Relaxed crystal structures

CaFe4P2 (P42/mnm), relaxed in r2SCAN:
{"group": "P4_2/mnm", "cell": {"a": 7.455, "c": 3.538}, "sites": [["Ca", "2a", 0, 0, 0], ["Fe", "8i", 0.1565, 0.5808, 0], ["P", "4f", 0.2835, 0.2835, 0]]}
